Relaxed structures from a DFT study of the aqueous equilibrium [Ti(C4H4O6)(OH)2(H2O)2] ⇌ [Ti(C4H3O6)(OH)2(H2O)]⁻ + H2O + H⁺; ligand, in any protonation state: L-tartrate

They can include metastable forms and fragments. Learned potentials proposed many of the starting structures.

A dissolved species (4 C, 10 H, 10 O and 1 Ti atoms, singlet), relaxed in B3LYP-D4 in a continuum of water:
25
pbc="F F F"
Ti -0.774 -0.882 -1.292
O -1.894 0.384 -0.116
C -1.325 1.462 0.311
O -1.868 2.338 0.983
C 0.156 1.555 -0.106
O 0.457 0.466 -0.929
C 1.055 1.571 1.141
O 0.845 0.398 1.92
C 2.525 1.66 0.719
O 2.966 2.585 0.067
O 3.296 0.656 1.113
H 0.304 2.509 -0.642
H 0.829 2.474 1.726
O -1.553 -0.391 -2.874
O -2.47 -2.183 -0.963
O 0.369 -2.159 -1.923
O -0.387 -1.744 0.735
H 0.696 0.633 2.849
H 2.746 0.023 1.626
H -2.13 0.384 -2.958
H -2.767 -2.707 -1.726
H -2.409 -2.796 -0.212
H 1.073 -2.651 -1.474
H 0.194 -2.52 0.735
H 0.067 -1.065 1.289

A dissolved species (4 C, 8 H, 9 O and 1 Ti atoms, singlet), relaxed in B3LYP-D4 in a continuum of water:
22
pbc="F F F"
Ti 0.506 -1.027 0.962
O 1.555 2.365 -1.095
C 0.946 1.468 -0.523
O 1.504 0.515 0.162
C -0.582 1.342 -0.597
O -1.031 0.632 0.559
C -1.035 0.515 -1.818
O -0.875 1.276 -2.988
C -0.345 -0.854 -1.95
O -0.044 -1.48 -0.854
O -0.154 -1.315 -3.071
H -1.048 2.334 -0.652
H -2.103 0.281 -1.638
O 0.837 0.13 2.713
O 1.903 -2.143 1.171
O -0.831 -1.838 1.853
H -1.116 1.24 1.313
H -0.696 0.652 -3.715
H 0.756 -0.324 3.569
H 1.643 0.672 2.753
H 1.911 -2.939 1.727
H -1.702 -1.5 2.12

A dissolved species (4 C, 10 H, 10 O and 1 Ti atoms, singlet), relaxed in B3LYP-D4 in a continuum of water:
25
pbc="F F F"
Ti -0.703 -0.882 -1.406
O -1.869 0.326 -0.21
C -1.297 1.364 0.304
O -1.846 2.199 1.024
C 0.193 1.481 -0.081
O 0.526 0.41 -0.919
C 1.079 1.497 1.172
O 0.91 0.3 1.923
C 2.549 1.651 0.769
O 2.958 2.598 0.127
O 3.356 0.679 1.169
H 0.331 2.444 -0.604
H 0.815 2.378 1.776
O -1.332 -0.229 -2.994
O -2.417 -2.157 -1.191
O 0.337 -2.255 -2.042
O -0.246 -1.832 0.616
H 0.697 0.509 2.845
H 2.825 0.021 1.669
H -1.449 0.719 -3.164
H -2.25 -3.105 -1.055
H -3.092 -1.901 -0.54
H 0.796 -2.898 -1.481
H 0.155 -1.153 1.207
H -1.025 -2.163 1.089

A dissolved species (4 C, 10 H, 10 O and 1 Ti atoms, singlet), relaxed in B3LYP-D4 in a continuum of water:
25
pbc="F F F"
Ti -0.752 -0.796 -1.333
O -1.89 0.377 -0.078
C -1.33 1.436 0.404
O -1.874 2.261 1.137
C 0.142 1.584 -0.032
O 0.452 0.542 -0.914
C 1.067 1.566 1.194
O 0.902 0.36 1.931
C 2.526 1.707 0.749
O 2.928 2.659 0.11
O 3.331 0.719 1.109
H 0.258 2.563 -0.529
H 0.833 2.44 1.821
O -1.414 -0.139 -2.913
O -2.49 -2.055 -1.161
O 0.314 -2.138 -1.998
O -0.348 -1.738 0.671
H 0.728 0.558 2.864
H 2.808 0.06 1.616
H -1.974 -0.681 -3.491
H -3.087 -1.872 -0.416
H -2.325 -3.013 -1.145
H 0.875 -2.757 -1.508
H 0.186 -2.548 0.672
H 0.134 -1.093 1.24

A dissolved species (4 C, 8 H, 9 O and 1 Ti atoms, singlet), relaxed in B3LYP-D4 in a continuum of water:
22
pbc="F F F"
Ti 0.591 -0.935 -0.549
O 0.146 0.552 -1.78
C 0.34 1.754 -1.292
O 0.075 2.794 -1.874
C 0.906 1.687 0.14
O 1.513 0.422 0.259
C -0.215 1.794 1.202
O -0.719 3.105 1.258
C -1.352 0.772 1.005
O -2.494 1.107 1.327
O -1.05 -0.395 0.543
H 1.634 2.495 0.308
H 0.265 1.516 2.161
O 0.694 -2.341 1.018
O 1.842 -1.906 -1.4
O -0.924 -2.023 -1.59
H -1.671 3.031 1.458
H 1.063 -3.229 0.882
H -0.031 -2.414 1.662
H 1.957 -2.844 -1.62
H -0.744 -2.928 -1.892
H -1.826 -2.013 -1.228

A dissolved species (4 C, 10 H, 10 O and 1 Ti atoms, singlet), relaxed in B3LYP-D4 in a continuum of water:
25
pbc="F F F"
Ti -1.018 -0.248 -0.532
O 1.266 -0.855 2.188
C 1.71 0.305 1.955
O 2.834 0.737 2.31
C 0.842 1.313 1.16
O -0.409 0.809 0.786
C 1.586 1.81 -0.113
O 2.791 2.455 0.202
C 1.771 0.67 -1.132
O 0.695 -0.027 -1.403
O 2.846 0.451 -1.673
H 0.693 2.188 1.814
H 0.918 2.541 -0.599
O -2.78 -0.836 0.517
O -2.091 0.846 -1.49
O -0.237 -1.927 0.432
O -1.418 -1.758 -2.021
H 3.181 1.969 0.963
H -3.65 -0.687 0.113
H -2.841 -1.649 1.043
H -2.801 0.595 -2.103
H 0.331 -1.581 1.211
H -0.771 -2.679 0.732
H -2.267 -1.756 -2.493
H -1.182 -2.687 -1.864

A dissolved species (4 C, 10 H, 10 O and 1 Ti atoms, singlet), relaxed in B3LYP-D4 in a continuum of water:
25
pbc="F F F"
Ti 0.356 0.443 1.292
O -1.765 0.872 -3.14
C -1.471 0.899 -1.953
O -1.516 2.032 -1.279
C -1.023 -0.389 -1.24
O -0.959 -0.262 0.137
C 0.351 -0.872 -1.806
O 0.296 -1.235 -3.159
C 1.465 0.144 -1.5
O 1.542 0.545 -0.263
O 2.233 0.536 -2.372
H -1.763 -1.154 -1.53
H 0.594 -1.782 -1.236
O -0.353 2.149 1.126
O 1.664 0.704 2.542
O -1.034 -0.085 2.839
O 0.978 -1.693 1.466
H -0.079 -0.504 -3.68
H -1.15 2.006 -0.346
H 0.126 2.941 1.417
H 2.345 0.177 2.985
H -0.683 -0.541 3.622
H -1.816 -0.587 2.555
H 0.311 -2.353 1.214
H 1.35 -1.99 2.311

A dissolved species (4 C, 10 H, 10 O and 1 Ti atoms, singlet), relaxed in B3LYP-D4 in a continuum of water:
25
pbc="F F F"
Ti 2.002 -0.312 0.669
O 1.121 -1.639 -0.566
C 0.194 -1.418 -1.44
O -0.255 -2.255 -2.216
C -0.345 0.02 -1.446
O 0.4 0.754 -0.474
C -1.843 0.044 -1.122
O -2.187 -0.624 0.069
C -2.368 1.489 -1.109
O -2.146 2.287 -1.998
O -3.113 1.801 -0.06
H -0.185 0.445 -2.446
H -2.365 -0.453 -1.956
O -0.139 -0.818 1.891
O 1.963 1.205 1.687
O 3.396 0.012 -0.452
O 2.74 -1.538 1.809
H -1.467 -0.574 0.744
H -0.172 -1.74 2.197
H 0.579 1.663 -0.762
H -3.162 1.01 0.523
H -0.193 -0.279 2.697
H 1.351 1.952 1.594
H 3.921 0.829 -0.434
H 2.274 -1.859 2.599

A dissolved species (4 C, 8 H, 9 O and 1 Ti atoms, singlet), relaxed in B3LYP-D4 in a continuum of water:
22
pbc="F F F"
Ti -0.784 -1.19 1.071
O 0.686 -0.033 1.812
C 0.912 1.123 1.25
O 1.796 1.903 1.578
C -0.072 1.405 0.098
O -0.979 0.335 0.06
C 0.684 1.539 -1.231
O 1.424 0.359 -1.487
C -0.319 1.797 -2.363
O -0.363 0.863 -3.301
O -1.033 2.779 -2.402
H -0.595 2.354 0.3
H 1.338 2.422 -1.169
O -0.005 -2.385 2.684
O -2.458 -1.366 1.76
O -0.391 -2.459 -0.159
H 2.309 0.593 -1.806
H -0.175 -2.256 -1.085
H 0.295 0.168 -3.073
H -2.893 -2.22 1.921
H -0.338 -3.295 2.765
H 0.961 -2.435 2.776

A dissolved species (4 C, 10 H, 10 O and 1 Ti atoms, singlet), relaxed in B3LYP-D4 in a continuum of water:
25
pbc="F F F"
Ti -0.758 -0.935 0.758
O 0.071 0.441 1.894
C 0.235 1.636 1.383
O 0.777 2.569 1.955
C -0.343 1.743 -0.043
O -0.954 0.505 -0.318
C 0.728 2.103 -1.075
O 1.763 1.123 -1.117
C 0.13 2.271 -2.497
O -0.833 3.058 -2.636
O 0.703 1.598 -3.397
H -1.096 2.548 -0.045
H 1.149 3.079 -0.778
O 1.146 -1.279 -0.142
O -2.415 -1.163 1.426
O -1.149 -2.512 -0.554
O 0.012 -2.219 2.275
H 1.851 0.937 -2.081
H 1.852 -1.72 0.356
H 1.513 -0.425 -0.511
H -2.758 -1.94 1.898
H -0.444 -2.976 -1.036
H -1.912 -3.107 -0.47
H 0.953 -2.172 2.515
H -0.221 -3.162 2.24

A dissolved species (4 C, 8 H, 9 O and 1 Ti atoms, singlet), relaxed in B3LYP-D4 in a continuum of water:
22
pbc="F F F"
Ti 1.174 -1.109 1.156
O 1.663 -1.296 -0.807
C 1.263 -0.483 -1.731
O 1.46 -0.616 -2.933
C 0.435 0.68 -1.167
O 0.969 0.874 0.144
C -1.031 0.206 -1.069
O -1.062 -0.905 -0.193
C -1.995 1.281 -0.577
O -2.676 1.125 0.417
O -2.012 2.352 -1.35
H 0.532 1.582 -1.784
H -1.364 -0.083 -2.081
O 0.762 -2.875 1.368
O 2.873 -1.005 1.772
O 0.178 -0.341 2.475
H 0.599 1.649 0.6
H -1.758 -0.75 0.473
H -2.651 3.01 -1.012
H -0.143 -3.215 1.274
H 3.127 -0.558 2.597
H -0.342 0.476 2.426

A dissolved species with 12 outer waters (4 C, 34 H, 22 O and 1 Ti atoms, singlet), relaxed in B3LYP-D4 in a continuum of water:
61
pbc="F F F"
Ti 1.199 -1.125 -1.023
O 0.062 0.455 -0.041
C 0.769 1.436 0.358
O 0.319 2.512 0.807
C 2.282 1.211 0.277
O 2.533 0.028 -0.42
C 2.852 1.151 1.709
O 2.244 0.129 2.475
C 4.361 0.909 1.663
O 5.127 1.604 1.024
O 4.785 -0.117 2.387
H 2.736 2.077 -0.236
H 2.704 2.134 2.184
O 0.676 -0.344 -2.623
O -0.657 -2.174 -0.99
O 2.182 -2.465 -1.664
O 1.233 -1.92 1.019
H 1.582 0.515 3.122
H 3.998 -0.523 2.816
H 0.065 0.433 -2.599
H -0.722 -2.926 -1.644
H -0.997 -2.502 -0.117
H 2.109 -3.317 -2.179
H 1.595 -1.235 1.636
H 0.378 -2.218 1.401
O 1.876 4.698 1.5
H 1.345 3.912 1.24
H 1.305 5.455 1.301
O -0.8 -3.976 -2.962
H -1.586 -4.537 -3.048
H -0.911 -3.233 -3.618
O -1.365 -2.587 1.55
H -1.908 -3.281 1.953
H -1.882 -1.743 1.58
O 1.824 -4.698 -3.069
H 2.005 -5.504 -2.56
H 0.84 -4.609 -3.078
O -2.769 -0.78 -2.296
H -2.131 -1.243 -1.712
H -3.638 -0.889 -1.881
O -1.357 1.563 -2.782
H -1.983 0.83 -2.595
H -1.533 2.234 -2.083
O -1.664 2.155 2.711
H -2.021 1.317 2.338
H -1 2.413 2.032
O -3.669 3.56 1.251
H -4.428 2.962 1.175
H -3.055 3.11 1.874
O -1.744 3.502 -0.808
H -2.525 3.514 -0.212
H -1.018 3.205 -0.221
O -2.319 -0.084 1.22
H -1.539 0.147 0.658
H -3.091 0.016 0.643
O 0.504 1.163 4.173
H 0.204 0.509 4.823
H -0.317 1.493 3.735
O -0.977 -1.696 -4.378
H -1.804 -1.385 -3.963
H -0.286 -1.244 -3.834

A dissolved species with 12 outer waters (4 C, 34 H, 22 O and 1 Ti atoms, singlet), relaxed in B3LYP-D4 in a continuum of water:
61
pbc="F F F"
Ti 0.065 -0.294 -1.496
O -1.052 0.907 -0.266
C -0.523 1.991 0.158
O -1.106 2.814 0.884
C 0.92 2.195 -0.332
O 1.25 1.126 -1.167
C 1.905 2.294 0.848
O 2.014 1.07 1.54
C 3.29 2.696 0.336
O 3.493 3.702 -0.322
O 4.267 1.87 0.665
H 0.949 3.156 -0.877
H 1.569 3.104 1.517
O -0.786 0.274 -3.015
O -1.479 -1.636 -1.131
O 1.275 -1.51 -2.174
O 0.669 -1.077 0.546
H 1.71 1.159 2.499
H 3.86 1.14 1.191
H -1.559 0.895 -2.925
H -1.276 -2.61 -0.984
H -2.268 -1.37 -0.595
H 2.009 -1.893 -1.668
H 1.241 -0.376 0.947
H -0.122 -1.132 1.143
O -3.727 1.96 0.051
H -4.476 2.503 0.339
H -2.931 2.343 0.482
O -2.908 1.944 -2.66
H -3.242 1.94 -1.734
H -3.675 1.713 -3.206
O -1.506 -1.146 2.192
H -1.618 -1.917 2.768
H -2.316 -1.104 1.629
O 1.158 1.066 3.999
H 1.238 0.087 4.074
H 0.192 1.228 3.857
O -1.502 1.381 3.361
H -1.56 0.472 2.986
H -1.466 1.959 2.573
O -1.786 -1.803 -4.573
H -2.679 -1.973 -4.236
H -1.451 -1.052 -4.025
O 1.526 -1.695 3.852
H 1.404 -1.884 2.907
H 0.876 -2.259 4.298
O -3.539 -0.773 0.397
H -4.408 -1.201 0.416
H -3.701 0.197 0.296
O 0.094 -3.629 -3.569
H 0.627 -2.922 -3.141
H -0.637 -3.113 -3.981
O 6.123 4.335 -1.124
H 5.222 4.077 -0.831
H 6.688 3.601 -0.839
O -0.806 -4.176 -0.982
H -0.495 -4.154 -1.919
H 0.017 -4.131 -0.439
O 1.41 -3.734 0.635
H 1.273 -2.758 0.619
H 2.269 -3.877 0.21

A dissolved species (4 C, 9 H, 10 O and 1 Ti atoms, charge -1, singlet), relaxed in B3LYP-D4 in a continuum of water:
24
pbc="F F F"
Ti -0.801 0.696 -1.237
O -0.108 1.795 0.367
C 0.987 1.383 0.918
O 1.546 1.924 1.873
C 1.564 0.118 0.252
O 0.755 -0.205 -0.852
C 1.665 -1.051 1.239
O 0.386 -1.403 1.758
C 2.304 -2.299 0.578
O 1.609 -3.351 0.634
O 3.44 -2.171 0.067
H 2.588 0.358 -0.082
H 2.328 -0.734 2.062
O -0.231 1.828 -2.564
O -1.771 -0.443 0.444
O -2.505 1.958 -0.883
O -1.762 -0.494 -2.276
H 0.33 -2.37 1.581
H -0.853 2.378 -3.067
H -2.296 0.109 1.044
H -1.042 -0.826 1.002
H -2.498 2.479 -0.062
H -3.381 1.539 -0.934
H -2.256 -1.217 -1.86

A dissolved species (4 C, 7 H, 9 O and 1 Ti atoms, charge -1, singlet), relaxed in B3LYP-D4 in a continuum of water:
21
pbc="F F F"
Ti -0.033 0.158 1.513
O 0.11 1.654 0.017
C -0.631 1.437 -1.015
O -0.705 2.165 -2.011
C -1.408 0.112 -0.907
O -1.523 -0.207 0.456
C -0.645 -1.036 -1.612
O -0.709 -0.902 -3.014
C 0.816 -1.167 -1.142
O 1.078 -0.922 0.088
O 1.659 -1.53 -1.976
H -2.4 0.209 -1.376
H -1.148 -1.968 -1.288
O -0.596 1.412 2.738
O 1.997 0.743 1.936
O -0.061 -1.301 2.628
H 0.157 -1.195 -3.355
H 0.009 -2.23 2.362
H 2.146 1.664 2.206
H -0.74 2.348 2.532
H 2.629 0.557 1.22

A dissolved species (4 C, 9 H, 10 O and 1 Ti atoms, charge -1, singlet), relaxed in B3LYP-D4 in a continuum of water:
24
pbc="F F F"
Ti -1.001 -1.354 0.998
O 0.817 -0.569 1.813
C 1.144 0.637 1.51
O 2.145 1.236 1.922
C 0.131 1.312 0.562
O -0.884 0.401 0.273
C 0.815 1.832 -0.712
O 1.515 0.846 -1.441
C -0.227 2.514 -1.608
O -0.929 3.436 -1.24
O -0.303 2.033 -2.842
H -0.27 2.195 1.093
H 1.528 2.62 -0.418
O 0.815 -1.725 -0.955
O -0.309 -2.982 1.581
O -2.162 -0.959 2.388
O -2.113 -2.021 -0.342
H -2.461 -1.458 -1.049
H 0.576 -3.107 1.953
H 1.17 -0.066 -1.265
H 0.372 1.32 -2.919
H 0.429 -2.247 -1.675
H -2.379 -1.659 3.024
H 1.581 -2.238 -0.652

A dissolved species (4 C, 7 H, 9 O and 1 Ti atoms, charge -1, singlet), relaxed in B3LYP-D4 in a continuum of water:
21
pbc="F F F"
Ti -0.631 -0.521 -1.802
O -0.216 1.507 -1.536
C 0.562 1.85 -0.561
O 0.825 3.01 -0.239
C 1.135 0.634 0.189
O 0.789 -0.508 -0.531
C 0.561 0.566 1.617
O -0.847 0.452 1.651
C 1.223 -0.577 2.399
O 0.384 -1.395 3.022
O 2.427 -0.724 2.479
H 2.229 0.755 0.269
H 0.837 1.492 2.148
O 0.031 -1.963 -2.756
O -1.721 0.129 -3.156
O -1.874 -1.044 -0.512
H 0.745 -2.511 -2.393
H -1.188 -0.125 0.927
H -0.532 -1.085 2.846
H -2.819 -1.002 -0.727
H -1.921 1.059 -3.332

A dissolved species (4 C, 9 H, 10 O and 1 Ti atoms, charge -1, singlet), relaxed in B3LYP-D4 in a continuum of water:
24
pbc="F F F"
Ti -1.037 -1.177 0.165
O -1.73 0.754 -0.072
C -1.044 1.533 -0.841
O -1.34 2.697 -1.12
C 0.227 0.862 -1.393
O 0.206 -0.488 -1.01
C 1.491 1.571 -0.887
O 1.546 1.576 0.538
C 2.776 0.908 -1.442
O 3.606 0.531 -0.569
O 2.895 0.815 -2.685
H 0.211 0.953 -2.492
H 1.462 2.609 -1.261
O -0.129 -2.675 0.753
O -0.082 -0.13 1.872
O -2.239 -1.996 -0.949
O -2.595 -1.21 1.673
H 2.437 1.203 0.727
H 0.674 -2.671 1.296
H 0.554 0.534 1.493
H 0.431 -0.682 2.482
H -2.952 -2.583 -0.653
H -2.34 -0.87 2.547
H -3.03 -2.065 1.83

A dissolved species (4 C, 7 H, 9 O and 1 Ti atoms, charge -1, singlet), relaxed in B3LYP-D4 in a continuum of water:
21
pbc="F F F"
Ti 0.985 0.85 -0.431
O 0.409 -1.113 -1.159
C -0.788 -1.455 -0.838
O -1.326 -2.538 -1.109
C -1.51 -0.368 -0.019
O -0.897 0.856 -0.308
C -1.364 -0.62 1.502
O -2.114 -1.742 1.908
C 0.099 -0.748 1.963
O 0.349 -1.512 2.9
O 0.994 -0.027 1.374
H -2.583 -0.356 -0.267
H -1.743 0.299 1.99
O 2.685 0.281 -0.9
O 0.693 1.455 -2.492
O 1.34 2.564 0.117
H -1.614 -2.166 2.628
H 2.893 -0.568 -1.319
H 1.412 1.962 -2.904
H -0.124 1.951 -2.669
H 2.205 2.996 0.035

A dissolved species (4 C, 7 H, 9 O and 1 Ti atoms, charge -1, singlet), relaxed in B3LYP-D4 in a continuum of water:
21
pbc="F F F"
Ti -0.829 -1.841 -0.329
O -2.179 -0.298 0.126
C -1.798 0.921 -0.03
O -2.485 1.924 0.188
C -0.349 1.026 -0.546
O 0.164 -0.262 -0.719
C 0.523 1.816 0.44
O 0.643 1.163 1.688
C 1.904 2.103 -0.165
O 2.059 2.6 -1.263
O 2.939 1.802 0.609
H -0.373 1.583 -1.499
H 0.058 2.799 0.615
O -1.027 -2.397 1.434
O 0.587 -2.899 -0.836
O -2.128 -2.499 -1.482
H 0.692 0.202 1.536
H -0.549 -3.189 1.727
H 1.509 -2.648 -0.999
H 2.601 1.431 1.453
H -1.963 -3.334 -1.949

A dissolved species (4 C, 9 H, 10 O and 1 Ti atoms, charge -1, singlet), relaxed in B3LYP-D4 in a continuum of water:
24
pbc="F F F"
Ti 0.546 1.299 0.131
O 0.037 -3.563 -0.61
C 0.584 -2.465 -0.325
O 1.344 -2.265 0.662
C 0.247 -1.296 -1.286
O 0.9 -0.102 -0.973
C -1.293 -1.074 -1.339
O -1.958 -2.195 -1.866
C -1.836 -0.64 0.038
O -2.828 -1.186 0.529
O -1.2 0.324 0.618
H 0.557 -1.619 -2.295
H -1.464 -0.223 -2.02
O 2.199 2.137 0.358
O 1.273 0.073 1.808
O -0.244 2.518 1.761
O -0.198 2.48 -1.063
H -1.51 -2.984 -1.488
H 2.315 3.024 -0.017
H 2.157 0.343 2.102
H 1.375 -0.85 1.411
H 0.398 2.777 2.443
H -0.983 2.095 2.231
H -0.419 3.39 -0.811

A dissolved species with 12 outer waters (4 C, 31 H, 21 O and 1 Ti atoms, charge -1, singlet), relaxed in B3LYP-D4 in a continuum of water:
57
pbc="F F F"
Ti -0.904 -0.065 1.093
O -0.654 1.266 -0.587
C -1.278 0.895 -1.642
O -1.296 1.534 -2.709
C -1.945 -0.475 -1.48
O -2.209 -0.661 -0.115
C -0.991 -1.604 -1.988
O -0.907 -1.657 -3.39
C 0.384 -1.546 -1.298
O 0.384 -1.296 -0.039
O 1.43 -1.736 -1.939
H -2.87 -0.529 -2.074
H -1.458 -2.544 -1.65
O -1.74 1.314 2.006
O 1.016 0.735 1.516
O -1.012 -1.318 2.406
H -0.247 -1.013 -3.745
H -0.756 -2.281 2.366
H 1.041 1.647 1.927
H -1.706 2.219 1.63
H 1.606 0.757 0.714
O 2.235 -2.753 1.452
H 2.494 -2.134 2.168
H 1.691 -2.192 0.854
O -0.117 -3.853 2.311
H 0.805 -3.579 2.07
H -0.048 -4.241 3.196
O -0.873 3.74 0.703
H -0.681 3.02 0.067
H -0.152 3.676 1.362
O 1.271 -0.247 -4.35
H 1.655 -0.827 -3.665
H 1.365 0.654 -3.961
O -0.705 1.922 4.505
H -0.321 1.052 4.765
H -1.203 1.698 3.684
O 2.57 -0.705 3.348
H 2.093 -0.129 2.708
H 3.409 -0.256 3.528
O 1.462 2.183 -2.969
H 1.824 1.774 -2.155
H 0.491 2.182 -2.835
O 0.197 -0.696 4.86
H 1.122 -0.703 4.537
H -0.312 -0.939 4.054
O -3.273 1.128 -4.645
H -3.327 0.155 -4.765
H -2.572 1.244 -3.966
O 0.986 3.088 2.747
H 0.464 2.768 3.531
H 1.824 3.434 3.091
O 2.548 0.725 -0.736
H 3.504 0.832 -0.616
H 2.432 -0.172 -1.109
O -3.264 -1.692 -4.793
H -2.405 -1.737 -4.309
H -3.077 -2.063 -5.669

A dissolved species with 12 outer waters (4 C, 31 H, 21 O and 1 Ti atoms, charge -1, singlet), relaxed in B3LYP-D4 in a continuum of water:
57
pbc="F F F"
Ti -1.284 0.305 0.575
O -1.258 1.566 -1.14
C -1.979 1.155 -2.12
O -2.03 1.695 -3.235
C -2.72 -0.152 -1.805
O -2.783 -0.297 -0.41
C -1.944 -1.356 -2.391
O -2.04 -1.389 -3.796
C -0.478 -1.401 -1.936
O -0.195 -1 -0.753
O 0.352 -1.863 -2.738
H -3.727 -0.137 -2.251
H -2.41 -2.257 -1.951
O -1.968 1.694 1.583
O 0.665 1.038 0.753
O -1.263 -0.944 1.897
H -1.192 -1.739 -4.124
H -1.18 -1.928 1.829
H 0.746 1.898 1.257
H -1.921 2.601 1.211
H 1.165 1.199 -0.12
O -0.71 2.195 4.009
H -0.293 1.319 4.19
H -1.287 2.003 3.233
O 4.052 -0.176 -1.881
H 3.663 -1.089 -1.835
H 4.701 -0.14 -1.163
O 0.256 -0.417 4.175
H -0.357 -0.638 3.436
H 1.13 -0.445 3.733
O 2.843 -2.612 -1.823
H 2.602 -2.757 -0.882
H 1.979 -2.342 -2.216
O 0.847 3.33 2.106
H 0.388 3.025 2.933
H 1.737 3.609 2.368
O 1.52 -2.644 0.66
H 1.94 -2.05 1.321
H 0.958 -2.026 0.136
O 2.364 -0.557 2.308
H 3.266 -0.203 2.315
H 1.845 0.05 1.731
O 2.021 1.595 -1.372
H 2.737 0.95 -1.592
H 1.533 1.779 -2.209
O -0.865 -3.616 1.598
H -0.804 -4.11 2.43
H 0.068 -3.433 1.321
O 0.681 2.229 -3.728
H -0.292 2.164 -3.6
H 0.844 3.162 -3.933
O -1.142 4.057 0.19
H -0.357 3.953 0.766
H -1.06 3.339 -0.47
O -3.474 -2.924 0.454
H -3.268 -2.008 0.168
H -2.622 -3.258 0.792

A dissolved species with 12 outer waters (4 C, 33 H, 22 O and 1 Ti atoms, charge -1, singlet), relaxed in B3LYP-D4 in a continuum of water:
60
pbc="F F F"
Ti -0.26 0.207 -0.895
O 0.569 1.648 0.403
C 1.648 1.318 1.018
O 2.174 1.982 1.922
C 2.239 -0.015 0.524
O 1.396 -0.523 -0.47
C 2.433 -1.039 1.655
O 1.218 -1.28 2.358
C 2.937 -2.372 1.062
O 2.172 -3.362 1.182
O 4.067 -2.371 0.505
H 3.238 0.208 0.11
H 3.195 -0.651 2.349
O 0.082 1.158 -2.42
O -1.017 -0.523 1.104
O -1.978 1.306 -0.571
O -0.932 -1.34 -1.633
H 1.09 -2.251 2.295
H -0.395 1.997 -2.66
H -1.422 0.22 1.617
H -0.235 -0.825 1.64
H -2.217 1.656 0.32
H -2.636 1.57 -1.272
H -0.735 -2.208 -1.197
O -2.651 -2.71 1.014
H -2.917 -2.952 1.914
H -2.123 -1.879 1.109
O -2.101 1.779 2.072
H -1.385 2.349 2.462
H -2.863 1.845 2.666
O 4.947 -4.724 -0.569
H 4.593 -3.889 -0.168
H 4.307 -5.404 -0.313
O -1.257 3.465 -2.904
H -2.141 3.051 -2.85
H -1.055 3.785 -1.993
O -0.321 4.169 -0.376
H -0.963 4.48 0.28
H -0.001 3.308 -0.022
O -0.313 -3.665 -0.273
H 0.493 -3.504 0.261
H -1.068 -3.532 0.335
O 5.88 -0.326 0.741
H 6.719 -0.783 0.902
H 5.212 -1.05 0.663
O -3.408 -0.955 -2.817
H -3.971 -1.31 -2.09
H -2.494 -1.111 -2.48
O -3.562 1.735 -2.632
H -3.585 0.748 -2.789
H -4.48 2 -2.466
O -0.049 3.294 3.04
H 0.783 2.905 2.682
H 0.048 3.252 4.004
O 2.73 2.055 -2.404
H 2.675 2.969 -2.717
H 1.798 1.736 -2.412
O -4.773 -2.021 -0.637
H -4.043 -2.262 -0.016
H -5.292 -1.355 -0.162

A dissolved species with 12 outer waters (4 C, 33 H, 22 O and 1 Ti atoms, charge -1, singlet), relaxed in B3LYP-D4 in a continuum of water:
60
pbc="F F F"
Ti -0.266 0.782 -0.922
O 0.611 2.004 0.497
C 1.666 1.554 1.082
O 2.257 2.126 2.005
C 2.138 0.199 0.524
O 1.255 -0.178 -0.495
C 2.226 -0.882 1.612
O 0.966 -1.072 2.252
C 2.671 -2.224 0.993
O 1.847 -3.171 1.072
O 3.807 -2.271 0.455
H 3.156 0.347 0.122
H 2.978 -0.569 2.354
O 0.328 1.673 -2.391
O -1.207 -0.074 0.967
O -1.844 2.121 -0.614
O -1.305 -0.514 -1.8
H 0.778 -2.031 2.146
H -0.256 2.177 -3.023
H -1.614 0.648 1.507
H -0.472 -0.442 1.517
H -1.994 2.353 0.335
H -2.735 1.812 -0.979
H -1.992 -0.997 -1.313
O -4.131 1.297 -1.62
H -3.824 1.077 -2.526
H -4.35 0.415 -1.229
O -2.619 -2.425 0.584
H -1.889 -2.87 0.097
H -2.203 -1.577 0.858
O -2.712 0.508 -3.887
H -2.928 -0.136 -4.577
H -2.142 0.036 -3.225
O -2.097 2.229 2.098
H -2.917 2.363 2.596
H -1.346 2.474 2.708
O 5.74 -0.345 0.763
H 5.031 -1.025 0.656
H 6.562 -0.854 0.814
O -1.333 2.845 -4.163
H -1.869 3.543 -3.758
H -1.916 2.047 -4.177
O 0.378 0.13 4.683
H 0.6 -0.342 3.848
H -0.429 -0.3 5.004
O 4.357 -4.549 -0.967
H 3.603 -5.141 -0.828
H 4.137 -3.745 -0.434
O -4.751 -1.214 -0.651
H -3.989 -1.721 -0.274
H -5.067 -1.749 -1.394
O -0.292 -3.228 -0.802
H -0.282 -2.357 -1.238
H 0.444 -3.189 -0.155
O 0.018 2.696 3.715
H 0.801 2.734 3.127
H 0.102 1.806 4.137
O 3.017 2.296 -2.268
H 3.239 2.801 -3.063
H 2.055 2.101 -2.357
